Relaxed point defects in Mg2Ni3Pt (Cmcm)

Each is one defect in a periodic cell, named by the atoms that it adds and removes. Nearby atoms may have rearranged, and its site needn't be the most stable one. Unless it was free, the lattice is the bulk crystal's, which may come from another functional.

One Mg vacancy (Mg15Ni24Pt8, net moment 14.8 μB), relaxed in r2SCAN:
47
Lattice="-2.3929 -4.4392 7.8384 2.3929 4.4392 7.8384 -9.5717 0 0" pbc="T T T"
Ni -6 0.668 1.945
Ni -3.57 0.667 1.949
Ni -8.345 0.677 1.967
Ni -1.227 0.677 1.97
Mg -7.175 -1.464 3.427
Mg -2.397 -1.465 3.419
Ni -4.785 -0.007 3.913
Ni -0.002 0.006 3.92
Mg -7.189 1.474 4.412
Mg -2.385 1.483 4.429
Pt -2.396 -2.856 5.847
Pt -7.18 -2.852 5.892
Ni -8.361 -0.684 5.883
Ni -5.999 -0.687 5.882
Ni -3.576 -0.697 5.862
Ni -1.214 -0.694 5.864
Pt -4.779 1.581 5.886
Pt -0.011 1.588 5.876
Mg -9.713 -2.859 7.396
Mg -4.648 -2.858 7.395
Mg -2.395 1.288 7.4
Mg -7.179 1.464 7.351
Ni -7.174 -4.434 7.827
Ni -9.552 0.003 7.846
Ni -7.185 4.425 7.832
Ni -4.807 -0.007 7.852
Mg -7.179 -1.487 8.323
Mg -4.767 2.988 8.316
Mg -0.019 2.988 8.31
Pt -9.518 -1.583 9.815
Pt -4.838 -1.583 9.825
Ni -8.357 0.699 9.802
Ni -6 0.7 9.805
Ni -3.591 0.687 9.815
Ni -1.196 0.686 9.813
Pt -2.392 2.838 9.785
Pt -7.178 2.865 9.797
Mg -2.393 -1.499 11.055
Mg -7.179 -1.465 11.272
Ni -4.785 0.006 11.767
Ni -0.003 -0.002 11.759
Mg -2.404 1.438 12.257
Mg -7.17 1.468 12.268
Ni -8.355 -0.682 13.725
Ni -6.002 -0.677 13.721
Ni -3.57 -0.682 13.708
Ni -1.221 -0.686 13.71
